Relaxed structures: Fm-3m ZrB12(110) on Fm-3m Al(111)

3 cells of ZrB12(110) on 17 of Al(111), with [001] along [2-31]; the film is strained by +2.1% and −1.4% in the plane and +0.0% along its normal. The learned potential PET-MAD placed the film on the substrate, for up to three pairs of terminations. DFT then relaxed up to 6 Å on each side of the interface, with the rest of the substrate held and the rest of the film rigid, and the same atoms of each slab alone.

The interface (102 Al, 144 B and 12 Zr atoms), relaxed in r2SCAN+rVV10:
258
Lattice="-1.4063 7.3076 0 -15.4698 -2.4359 0 0 0 35.84" pbc="T T F"
Al -14.065 -1.633 6.582
Al -11.252 -1.633 6.582
Al -15.472 0.803 6.582
Al -12.659 0.803 6.582
Al -9.846 0.803 6.582
Al -7.034 0.803 6.582
Al -4.221 0.803 6.582
Al -1.408 0.803 6.582
Al -14.065 3.239 6.582
Al -11.252 3.239 6.582
Al -8.44 3.239 6.582
Al -5.627 3.239 6.582
Al -2.814 3.239 6.582
Al -9.846 5.675 6.582
Al -7.034 5.675 6.582
Al -4.221 5.675 6.582
Al -1.408 5.675 6.582
Al -15.468 -0.816 8.901
Al -12.655 -0.816 8.901
Al -9.843 -0.816 8.901
Al -7.03 -0.816 8.901
Al -14.062 1.62 8.901
Al -11.249 1.62 8.901
Al -8.437 1.62 8.901
Al -5.624 1.62 8.901
Al -2.811 1.62 8.901
Al -15.468 4.056 8.901
Al -12.655 4.056 8.901
Al -9.843 4.056 8.901
Al -7.03 4.056 8.901
Al -4.217 4.056 8.901
Al -1.405 4.056 8.901
Al -5.624 6.492 8.901
Al -2.811 6.492 8.901
Al -14.063 0 11.197
Al -11.251 0 11.197
Al -8.438 0 11.197
Al -5.625 0 11.197
Al -2.813 0 11.197
Al 0 0 11.197
Al -15.47 2.436 11.197
Al -12.657 2.436 11.197
Al -9.844 2.436 11.197
Al -7.032 2.436 11.197
Al -4.219 2.436 11.197
Al -1.406 2.436 11.197
Al -14.063 4.872 11.197
Al -11.251 4.872 11.197
Al -8.438 4.872 11.197
Al -5.625 4.872 11.197
Al -2.813 4.872 11.197
Al -14.063 -1.624 13.494
Al -11.251 -1.624 13.494
Al -15.47 0.812 13.494
Al -12.657 0.812 13.494
Al -9.844 0.812 13.494
Al -7.032 0.812 13.494
Al -4.219 0.812 13.494
Al -1.406 0.812 13.494
Al -14.063 3.248 13.494
Al -11.251 3.248 13.494
Al -8.438 3.248 13.494
Al -5.625 3.248 13.494
Al -2.813 3.248 13.494
Al -9.844 5.684 13.494
Al -7.032 5.684 13.494
Al -4.219 5.684 13.494
Al -1.406 5.684 13.494
Al -11.299 1.48 15.643
Al -1.559 4.035 15.624
Al -13.961 1.578 15.688
Al -9.809 4.172 15.654
Al -2.782 6.569 15.744
Al -6.996 -0.707 15.777
Al -8.391 1.69 15.837
Al -12.531 3.999 15.806
Al -12.662 -0.956 15.879
Al -15.431 -0.805 15.879
Al -5.571 1.703 15.867
Al -2.798 1.657 15.897
Al -15.518 3.939 15.865
Al -7.008 4.13 15.926
Al -9.832 -0.8 15.986
Al -4.245 4.107 16.035
Al -5.592 6.571 16.083
Al -15.56 1.663 17.635
Al -10.218 2.563 17.633
Al -13.909 4.484 17.987
Al -8.773 5.158 17.958
Al -3.661 5.986 18.14
Al -11.406 -0.228 18.336
Al -6.244 0.392 18.291
Al -14.063 -0.595 18.398
Al -8.864 0.17 18.407
Al -3.772 0.956 18.43
Al -1.129 1.309 18.383
Al -13.007 1.945 18.478
Al -7.708 2.66 18.466
Al -2.781 3.469 18.452
Al -6.187 5.159 18.577
Al -16.414 3.885 18.735
Al -11.277 4.686 18.717
B -14.777 5.159 19.937
B -13.051 5.401 19.89
B -9.609 5.927 19.898
B -7.87 6.144 19.866
B -2.724 7.023 19.991
B -4.443 6.794 20.072
Zr -5.428 2.807 20.229
Zr -15.766 1.239 20.294
Zr -10.608 2.039 20.283
B -4.157 0.679 20.65
B -14.457 -0.947 20.677
B -11.023 -0.46 20.701
B -9.29 -0.171 20.673
B -5.864 0.302 20.678
B -0.703 1.195 20.713
B -13.159 1.698 20.695
B -7.991 2.48 20.686
B -2.837 3.302 20.672
B -6.759 5.098 20.727
B -5.064 5.3 20.66
B -15.383 3.759 20.758
B -11.936 4.326 20.779
B -10.235 4.562 20.756
B -1.6 5.931 20.792
B -6.051 6.536 21.541
B -15.053 -2.363 21.618
B -13.835 0.33 21.597
B -12.089 0.571 21.598
B -8.675 1.117 21.586
B -6.924 1.348 21.585
B -3.53 1.96 21.586
B -1.78 2.201 21.606
B -14.284 2.734 21.607
B -12.541 3.031 21.634
B -9.124 3.536 21.595
B -7.374 3.823 21.609
B -3.973 4.315 21.572
B -2.231 4.636 21.626
B -11.297 5.746 21.628
B -6.291 2.732 22.538
Zr -13.86 5.341 22.501
Zr -8.758 6.148 22.486
B -14.928 1.381 22.57
B -11.447 1.941 22.561
B -9.768 2.182 22.557
B -4.625 2.989 22.553
B -1.135 3.565 22.571
Zr -3.527 6.963 22.561
B -6.112 6.534 23.249
B -16.468 4.925 23.297
B -11.303 5.732 23.303
B -13.826 0.289 23.397
B -12.082 0.55 23.39
B -8.666 1.096 23.393
B -6.919 1.342 23.38
B -3.512 1.907 23.387
B -1.769 2.178 23.397
B -14.287 2.772 23.402
B -12.543 3.039 23.399
B -9.127 3.57 23.396
B -7.382 3.849 23.38
B -3.979 4.388 23.38
B -2.238 4.661 23.395
B -14.412 -1.024 24.205
B -11.02 -0.489 24.18
B -9.258 -0.211 24.207
B -5.853 0.296 24.155
B -4.093 0.59 24.192
B -0.705 1.14 24.183
B -15.351 3.823 24.186
B -11.948 4.348 24.193
B -10.188 4.626 24.188
B -6.794 5.174 24.167
B -5.03 5.443 24.178
B -1.639 5.972 24.19
B -13.171 1.665 24.287
B -7.996 2.472 24.282
B -2.867 3.286 24.284
Zr -15.742 1.255 25.076
Zr -10.585 2.067 25.076
Zr -5.429 2.879 25.076
B -14.702 5.193 25.077
B -13.032 5.436 25.076
B -9.546 6.005 25.077
B -7.876 6.248 25.076
B -4.389 6.816 25.077
B -2.719 7.06 25.076
B -10.995 -0.446 25.942
B -5.839 0.366 25.942
B -0.682 1.178 25.942
B -14.395 -1.04 25.968
B -9.238 -0.228 25.968
B -4.082 0.584 25.968
B -13.177 1.666 25.962
B -8.02 2.478 25.962
B -2.864 3.29 25.962
B -15.351 3.821 25.971
B -11.936 4.306 25.958
B -10.194 4.633 25.971
B -6.78 5.118 25.958
B -5.038 5.445 25.971
B -1.623 5.93 25.958
B -13.753 0.248 26.816
B -12.023 0.58 26.832
B -8.596 1.06 26.816
B -6.866 1.392 26.832
B -3.439 1.872 26.816
B -1.71 2.204 26.832
B -14.26 2.802 26.797
B -9.103 3.614 26.797
B -3.947 4.426 26.797
B -16.549 4.899 26.801
B -11.393 5.711 26.801
B -6.236 6.523 26.801
B -12.522 3.045 26.9
B -7.365 3.857 26.9
B -2.208 4.669 26.9
Zr -12.453 -1.95 27.45
Zr -7.297 -1.138 27.45
Zr -2.14 -0.326 27.45
B -11.305 1.958 27.679
B -6.149 2.77 27.679
B -0.992 3.582 27.679
B -14.775 1.395 27.863
B -9.618 2.207 27.863
B -4.462 3.019 27.863
B -14.212 2.992 28.55
B -9.056 3.804 28.55
B -3.899 4.616 28.55
B -16.785 4.798 28.517
B -11.629 5.61 28.517
B -6.472 6.422 28.517
B -13.735 0.062 28.586
B -8.578 0.874 28.586
B -3.422 1.686 28.586
B -12.035 0.811 28.778
B -6.878 1.623 28.778
B -1.722 2.435 28.778
B -12.368 2.735 28.831
B -7.212 3.546 28.831
B -2.055 4.358 28.831
B -14.27 -1.437 29.248
B -9.113 -0.625 29.248
B -10.785 -0.239 29.155
B -3.957 0.187 29.248
B -5.628 0.573 29.155
B -0.472 1.385 29.155
B -13.571 1.575 29.22
B -8.414 2.387 29.22
B -3.257 3.199 29.22
B -11.497 4.058 29.244
B -6.34 4.87 29.244
B -1.183 5.682 29.244
B -15.313 4.221 29.254
B -10.156 5.033 29.254
B -5 5.845 29.254

The strained slab of Fm-3m ZrB12(110) alone (144 B and 12 Zr atoms), relaxed in r2SCAN+rVV10:
156
Lattice="-1.4063 7.3076 0 -15.4698 -2.4359 0 0 0 22.4" pbc="T T F"
B -13.093 -1.857 6.651
B -7.936 -1.044 6.651
B -2.778 -0.23 6.651
Zr -15.571 1.324 6.691
Zr -10.416 2.136 6.691
Zr -5.259 2.948 6.691
B -12.864 5.358 6.751
B -7.706 6.17 6.75
B -2.55 6.982 6.751
B -11.698 4.23 7.035
B -6.541 5.042 7.035
B -1.385 5.853 7.035
B -14.419 -1.012 7.059
B -10.932 -0.308 7.13
B -9.263 -0.201 7.059
B -5.775 0.505 7.129
B -4.106 0.611 7.059
B -0.619 1.317 7.13
B -13.328 1.649 7.152
B -8.172 2.46 7.152
B -3.015 3.273 7.152
B -15.26 3.906 7.288
B -10.104 4.719 7.289
B -4.947 5.531 7.289
B -12.39 2.855 7.945
B -7.233 3.666 7.944
B -2.076 4.478 7.945
B -12.049 0.77 7.971
B -6.893 1.583 7.97
B -1.736 2.395 7.97
B -16.639 4.872 8.005
B -11.483 5.684 8.005
B -6.327 6.496 8.005
B -13.748 0.241 8.072
B -8.591 1.052 8.072
B -3.435 1.864 8.072
B -14.173 2.852 8.139
B -9.016 3.665 8.139
B -3.859 4.477 8.139
B -14.835 1.394 8.976
B -11.352 1.964 9.028
B -9.679 2.206 8.976
B -6.196 2.776 9.028
B -4.522 3.018 8.976
B -1.039 3.588 9.028
Zr -13.938 5.287 9.19
Zr -8.781 6.099 9.19
Zr -3.625 6.911 9.19
B -16.519 4.899 9.732
B -11.362 5.711 9.733
B -6.206 6.523 9.732
B -13.787 0.26 9.846
B -12.048 0.569 9.829
B -8.63 1.072 9.846
B -6.892 1.38 9.828
B -3.474 1.884 9.846
B -1.735 2.192 9.828
B -12.547 3.041 9.79
B -7.391 3.853 9.79
B -2.234 4.665 9.79
B -14.283 2.767 9.907
B -9.127 3.579 9.907
B -3.97 4.391 9.908
B -14.414 -1.049 10.657
B -11.019 -0.48 10.653
B -9.258 -0.237 10.657
B -5.862 0.332 10.653
B -4.101 0.575 10.657
B -0.706 1.144 10.653
B -15.378 3.815 10.668
B -11.977 4.336 10.652
B -10.222 4.627 10.668
B -6.821 5.148 10.652
B -5.065 5.439 10.668
B -1.664 5.96 10.652
B -13.165 1.658 10.753
B -8.008 2.47 10.753
B -2.852 3.282 10.753
Zr -15.756 1.252 11.555
Zr -10.6 2.064 11.555
Zr -5.443 2.876 11.555
B -14.717 5.19 11.556
B -13.047 5.434 11.555
B -9.56 6.002 11.556
B -7.89 6.246 11.555
B -4.403 6.814 11.556
B -2.734 7.058 11.555
B -14.409 -1.043 12.446
B -11.01 -0.449 12.421
B -9.253 -0.231 12.446
B -5.853 0.363 12.421
B -4.096 0.581 12.446
B -0.697 1.175 12.421
B -13.191 1.663 12.441
B -8.035 2.475 12.441
B -2.878 3.287 12.441
B -15.365 3.818 12.449
B -11.951 4.304 12.437
B -10.209 4.63 12.449
B -6.794 5.116 12.437
B -5.052 5.442 12.449
B -1.638 5.928 12.437
B -13.767 0.246 13.295
B -12.037 0.578 13.311
B -8.611 1.058 13.295
B -6.881 1.389 13.311
B -3.454 1.87 13.295
B -1.724 2.201 13.311
B -14.274 2.799 13.275
B -9.118 3.611 13.275
B -3.961 4.423 13.275
B -16.564 4.896 13.28
B -11.407 5.708 13.28
B -6.25 6.52 13.28
B -12.536 3.042 13.379
B -7.379 3.854 13.379
B -2.223 4.666 13.379
Zr -12.468 -1.953 13.929
Zr -7.311 -1.141 13.929
Zr -2.155 -0.329 13.929
B -11.32 1.955 14.158
B -6.163 2.767 14.158
B -1.007 3.579 14.158
B -14.789 1.392 14.342
B -9.633 2.204 14.342
B -4.476 3.016 14.342
B -14.227 2.989 15.028
B -9.07 3.801 15.028
B -3.913 4.613 15.028
B -16.8 4.796 14.996
B -11.643 5.607 14.996
B -6.487 6.419 14.996
B -13.749 0.06 15.065
B -8.593 0.872 15.065
B -3.436 1.683 15.065
B -12.049 0.809 15.257
B -6.893 1.621 15.257
B -1.736 2.433 15.257
B -12.383 2.732 15.31
B -7.226 3.544 15.31
B -2.07 4.356 15.31
B -10.799 -0.242 15.633
B -5.643 0.57 15.633
B -0.486 1.382 15.633
B -14.284 -1.44 15.727
B -9.128 -0.628 15.727
B -3.971 0.184 15.727
B -13.585 1.572 15.698
B -8.429 2.384 15.698
B -3.272 3.196 15.698
B -11.511 4.056 15.723
B -15.327 4.218 15.732
B -6.355 4.868 15.723
B -10.171 5.03 15.732
B -1.198 5.68 15.723
B -5.014 5.842 15.732

The interface (102 Al, 144 B and 12 Zr atoms), relaxed in r2SCAN+rVV10:
258
Lattice="-1.4063 7.3076 0 -15.4698 -2.4359 0 0 0 35.84" pbc="T T F"
Al -14.065 -1.633 6.703
Al -11.252 -1.633 6.703
Al -15.472 0.803 6.703
Al -12.659 0.803 6.703
Al -9.846 0.803 6.703
Al -7.034 0.803 6.703
Al -4.221 0.803 6.703
Al -1.408 0.803 6.703
Al -14.065 3.239 6.703
Al -11.252 3.239 6.703
Al -8.44 3.239 6.703
Al -5.627 3.239 6.703
Al -2.814 3.239 6.703
Al -9.846 5.675 6.703
Al -7.034 5.675 6.703
Al -4.221 5.675 6.703
Al -1.408 5.675 6.703
Al -15.468 -0.816 9.021
Al -12.655 -0.816 9.021
Al -9.843 -0.816 9.021
Al -7.03 -0.816 9.021
Al -14.062 1.62 9.021
Al -11.249 1.62 9.021
Al -8.437 1.62 9.021
Al -5.624 1.62 9.021
Al -2.811 1.62 9.021
Al -15.468 4.056 9.021
Al -12.655 4.056 9.021
Al -9.843 4.056 9.021
Al -7.03 4.056 9.021
Al -4.217 4.056 9.021
Al -1.405 4.056 9.021
Al -5.624 6.492 9.021
Al -2.811 6.492 9.021
Al -14.063 0 11.318
Al -11.251 0 11.318
Al -8.438 0 11.318
Al -5.625 0 11.318
Al -2.813 0 11.318
Al 0 0 11.318
Al -15.47 2.436 11.318
Al -12.657 2.436 11.318
Al -9.844 2.436 11.318
Al -7.032 2.436 11.318
Al -4.219 2.436 11.318
Al -1.406 2.436 11.318
Al -14.063 4.872 11.318
Al -11.251 4.872 11.318
Al -8.438 4.872 11.318
Al -5.625 4.872 11.318
Al -2.813 4.872 11.318
Al -14.063 -1.624 13.614
Al -11.251 -1.624 13.614
Al -15.47 0.812 13.614
Al -12.657 0.812 13.614
Al -9.844 0.812 13.614
Al -7.032 0.812 13.614
Al -4.219 0.812 13.614
Al -1.406 0.812 13.614
Al -14.063 3.248 13.614
Al -11.251 3.248 13.614
Al -8.438 3.248 13.614
Al -5.625 3.248 13.614
Al -2.813 3.248 13.614
Al -9.844 5.684 13.614
Al -7.032 5.684 13.614
Al -4.219 5.684 13.614
Al -1.406 5.684 13.614
Al -12.659 4.018 15.818
Al -9.797 -0.878 15.884
Al -7.031 -0.851 15.95
Al -15.494 -0.789 15.928
Al -12.7 -0.814 15.907
Al -14.074 1.576 15.944
Al -11.257 1.563 15.921
Al -8.447 1.556 15.892
Al -9.811 4.007 15.919
Al -7.002 4.033 15.926
Al -15.487 4.089 15.88
Al -1.424 4.112 15.892
Al -5.596 6.515 15.929
Al -2.84 6.577 15.91
Al -5.619 1.635 15.96
Al -2.833 1.699 15.963
Al -4.234 4.102 16.009
Al -13.973 4.876 18.041
Al -11.21 -0.146 18.092
Al -7.101 2.223 18.149
Al -12.552 2.509 18.106
Al -15.361 2.6 18.092
Al -11.158 4.818 18.093
Al -5.521 -0.045 18.203
Al -9.834 2.241 18.193
Al -1.29 2.679 18.236
Al -8.348 4.684 18.243
Al -2.68 5.033 18.171
Al -15.47 -2.234 18.256
Al -8.373 -0.159 18.33
Al -2.792 0.042 18.256
Al -5.642 4.822 18.361
Al -13.958 0.126 18.457
Al -4.048 2.569 18.499
B -6.866 0.572 19.821
B -1.629 1.158 19.786
B -1.043 4.468 19.805
B -15.505 -0.733 19.904
B -7.505 3.399 19.912
B -5.694 3.185 19.993
B -2.624 3.873 19.973
B -10.105 5.303 19.989
B -12.326 0.108 20.081
B -10.489 0.517 20.073
B -5.269 1.279 20.085
B -10.986 2.424 20.067
B -14.562 4.517 20.072
B -4.932 6.072 20.074
B -12.822 2.029 20.179
B -7.549 -0.78 20.651
B -2.352 -0.08 20.709
B -1.313 2.826 20.703
B -15.746 3.328 20.675
B -8.635 4.456 20.685
B -14.574 -1.935 20.765
B -6.748 2.034 20.794
B -10.312 3.81 20.84
B -3.514 5.157 20.836
B -12.904 -1.318 20.895
B -9.349 -0.639 20.903
B -5.242 4.613 20.862
B -4.158 0.148 20.992
B -13.973 3.143 20.991
B -11.635 1.263 21.092
B -11.469 5.06 21.329
B -13.179 4.745 21.373
B -6.271 5.888 21.605
B -7.944 5.645 21.714
B -16.616 4.195 21.924
B -2.827 6.385 21.892
Zr -14.094 0.758 21.959
Zr -9.159 1.714 21.981
Zr -3.939 2.542 21.952
B -1.317 2.855 22.435
B -15.352 2.998 22.402
B -7.812 -0.58 22.464
B -2.661 0.248 22.489
B -6.566 2.074 22.514
B -14.553 -1.657 22.562
B -12.758 -1.583 22.646
B -9.53 -0.984 22.614
B -10.461 4.024 22.582
B -8.669 4.274 22.555
B -5.238 4.726 22.608
B -4.357 -0.081 22.684
B -11.648 1.251 22.719
B -13.721 3.582 22.68
B -3.496 5.008 22.659
B -15.684 -0.638 23.402
B -7.203 0.696 23.393
B -5.449 0.968 23.444
B -1.985 1.52 23.375
B -16.056 1.752 23.351
B -7.63 3.196 23.419
B -5.87 3.429 23.436
B -2.373 3.971 23.424
B -12.248 -0.208 23.488
B -10.527 0.094 23.481
B -12.721 2.446 23.496
B -10.99 2.698 23.478
B -15.072 4.434 23.451
B -9.783 5.339 23.475
B -4.634 6.132 23.479
B -15.033 0.717 24.335
B -13.356 0.965 24.276
B -9.919 1.54 24.305
B -8.25 1.79 24.304
B -4.76 2.35 24.32
B -3.075 2.593 24.307
Zr -7.232 5.726 24.422
Zr -12.328 4.921 24.473
Zr -2.124 6.554 24.468
B -15.708 -0.661 25.223
B -12.298 -0.096 25.218
B -10.551 0.151 25.223
B -7.142 0.716 25.218
B -5.395 0.963 25.223
B -1.985 1.528 25.218
B -16.166 1.813 25.227
B -12.755 2.328 25.225
B -11.009 2.625 25.227
B -7.598 3.14 25.225
B -5.853 3.437 25.227
B -2.442 3.952 25.225
B -14.962 4.489 25.177
B -9.805 5.301 25.177
B -4.649 6.113 25.177
B -12.939 -1.402 26.024
B -7.783 -0.59 26.024
B -2.626 0.222 26.024
B -13.85 3.359 26.015
B -8.694 4.17 26.015
B -3.537 4.982 26.015
B -14.666 -1.702 26.07
B -9.51 -0.89 26.07
B -4.353 -0.078 26.07
B -15.583 3.101 26.113
B -10.426 3.913 26.113
B -5.269 4.725 26.113
B -11.603 1.26 26.154
B -6.447 2.072 26.154
B -1.29 2.884 26.154
Zr -14.169 0.803 26.704
Zr -9.013 1.615 26.704
Zr -3.856 2.427 26.704
B -11.615 5.02 26.85
B -6.459 5.832 26.85
B -1.302 6.644 26.85
B -13.301 4.772 26.885
B -8.145 5.584 26.885
B -2.988 6.396 26.885
B -12.994 -1.362 27.777
B -7.838 -0.55 27.777
B -2.681 0.262 27.777
B -13.935 3.32 27.775
B -8.778 4.132 27.775
B -3.622 4.944 27.775
B -14.714 -1.888 27.924
B -9.557 -1.076 27.924
B -4.4 -0.264 27.924
B -11.459 1.305 27.887
B -6.303 2.117 27.887
B -1.146 2.929 27.887
B -15.744 3.31 27.944
B -10.588 4.122 27.944
B -5.431 4.934 27.944
B -14.797 4.541 28.646
B -9.64 5.353 28.646
B -4.483 6.165 28.646
B -12.842 2.353 28.717
B -7.685 3.165 28.717
B -2.529 3.977 28.717
B -12.359 -0.111 28.756
B -10.675 -0.019 28.777
B -7.202 0.701 28.756
B -5.519 0.793 28.777
B -2.046 1.513 28.756
B -0.362 1.605 28.777
B -11.237 2.784 28.826
B -6.08 3.596 28.826
B -0.924 4.408 28.826
B -15.252 0.74 29.138
B -10.095 1.552 29.138
B -4.939 2.364 29.138
B -13.6 0.925 29.23
B -8.444 1.737 29.23
B -3.287 2.549 29.23
Zr -12.563 4.883 29.167
Zr -7.407 5.695 29.167
Zr -2.25 6.507 29.167

The strained slab of Fm-3m ZrB12(110) alone (144 B and 12 Zr atoms), relaxed in r2SCAN+rVV10:
156
Lattice="-1.4063 7.3076 0 -15.4698 -2.4359 0 0 0 22.4" pbc="T T F"
B -12.424 0.267 6.587
B -7.267 1.079 6.587
B -12.811 1.938 6.583
B -2.112 1.89 6.585
B -7.654 2.75 6.583
B -11.444 2.821 6.612
B -6.288 3.634 6.612
B -2.498 3.562 6.581
B -1.132 4.445 6.612
B -10.772 -0.014 6.711
B -5.616 0.797 6.711
B -0.461 1.609 6.711
B -14.597 4.564 6.768
B -9.44 5.376 6.767
B -4.283 6.188 6.767
B -15.744 3.326 7.109
B -10.588 4.139 7.108
B -5.432 4.952 7.107
B -14.693 -1.875 7.158
B -9.536 -1.065 7.157
B -4.38 -0.254 7.157
B -12.959 -1.206 7.303
B -7.801 -0.394 7.303
B -2.645 0.418 7.303
B -13.889 3.149 7.356
B -8.732 3.961 7.356
B -3.577 4.773 7.356
B -11.368 1.354 7.499
B -6.211 2.166 7.499
B -1.058 2.977 7.5
B -13.319 4.762 7.985
B -8.162 5.574 7.986
B -3.005 6.385 7.985
B -11.649 5.017 8.15
B -6.492 5.829 8.151
B -1.335 6.641 8.15
Zr -14.253 0.8 8.366
Zr -9.096 1.612 8.365
Zr -3.935 2.424 8.366
B -15.608 3.166 9.025
B -10.451 3.978 9.025
B -5.294 4.79 9.024
B -14.688 -1.799 9.085
B -12.938 -1.415 9.083
B -9.531 -0.987 9.086
B -7.781 -0.602 9.083
B -4.374 -0.175 9.085
B -2.624 0.209 9.083
B -13.843 3.383 9.118
B -8.686 4.194 9.118
B -3.529 5.007 9.118
B -11.513 1.278 9.175
B -6.355 2.091 9.175
B -1.201 2.902 9.175
B -12.306 -0.113 9.939
B -7.149 0.7 9.939
B -1.993 1.511 9.94
B -15.708 -0.759 9.987
B -10.551 0.052 9.987
B -5.394 0.864 9.986
B -16.182 1.911 9.982
B -12.747 2.361 9.953
B -11.026 2.724 9.982
B -7.59 3.173 9.953
B -5.869 3.536 9.982
B -2.434 3.985 9.953
B -14.896 4.501 9.963
B -9.738 5.313 9.963
B -4.582 6.125 9.963
B -15.112 0.716 10.768
B -13.419 0.967 10.789
B -9.956 1.528 10.767
B -8.262 1.779 10.789
B -4.799 2.34 10.767
B -3.106 2.591 10.789
Zr -12.445 4.937 10.975
Zr -7.288 5.749 10.975
Zr -2.131 6.561 10.975
B -15.717 -0.66 11.737
B -12.307 -0.096 11.732
B -10.56 0.152 11.737
B -7.151 0.716 11.732
B -5.404 0.964 11.737
B -1.994 1.528 11.732
B -16.175 1.814 11.741
B -12.764 2.329 11.739
B -11.018 2.626 11.741
B -7.607 3.14 11.739
B -5.862 3.438 11.741
B -2.451 3.952 11.739
B -14.971 4.489 11.691
B -9.815 5.301 11.691
B -4.658 6.113 11.691
B -12.948 -1.401 12.538
B -7.792 -0.589 12.538
B -2.635 0.222 12.538
B -13.859 3.359 12.529
B -8.703 4.171 12.529
B -3.546 4.983 12.529
B -14.675 -1.702 12.583
B -9.519 -0.89 12.583
B -4.362 -0.078 12.583
B -15.592 3.101 12.627
B -10.435 3.913 12.627
B -5.278 4.725 12.627
B -11.612 1.261 12.668
B -6.456 2.073 12.668
B -1.299 2.885 12.668
Zr -14.178 0.803 13.218
Zr -9.022 1.615 13.218
Zr -3.865 2.427 13.218
B -13.31 4.773 13.399
B -11.624 5.021 13.364
B -8.154 5.585 13.399
B -6.468 5.832 13.364
B -2.997 6.397 13.399
B -1.311 6.645 13.364
B -13.003 -1.362 14.291
B -7.847 -0.55 14.291
B -2.69 0.262 14.291
B -13.944 3.32 14.289
B -8.787 4.132 14.289
B -3.631 4.944 14.289
B -14.723 -1.888 14.438
B -9.566 -1.076 14.438
B -4.409 -0.264 14.438
B -11.468 1.305 14.401
B -6.312 2.117 14.401
B -1.155 2.929 14.401
B -15.753 3.311 14.457
B -10.597 4.123 14.457
B -5.44 4.935 14.457
B -12.851 2.354 15.231
B -7.694 3.166 15.231
B -2.538 3.978 15.231
B -14.806 4.541 15.16
B -9.649 5.353 15.16
B -4.492 6.165 15.16
B -12.368 -0.11 15.27
B -10.684 -0.019 15.291
B -7.211 0.702 15.27
B -5.527 0.793 15.291
B -2.055 1.514 15.27
B -0.371 1.605 15.291
B -11.246 2.784 15.34
B -6.089 3.596 15.34
B -0.933 4.408 15.34
B -15.261 0.741 15.652
B -13.609 0.926 15.744
B -10.104 1.553 15.652
B -8.453 1.738 15.744
B -4.948 2.365 15.652
B -3.296 2.55 15.744
Zr -12.572 4.884 15.681
Zr -7.416 5.696 15.681
Zr -2.259 6.507 15.681
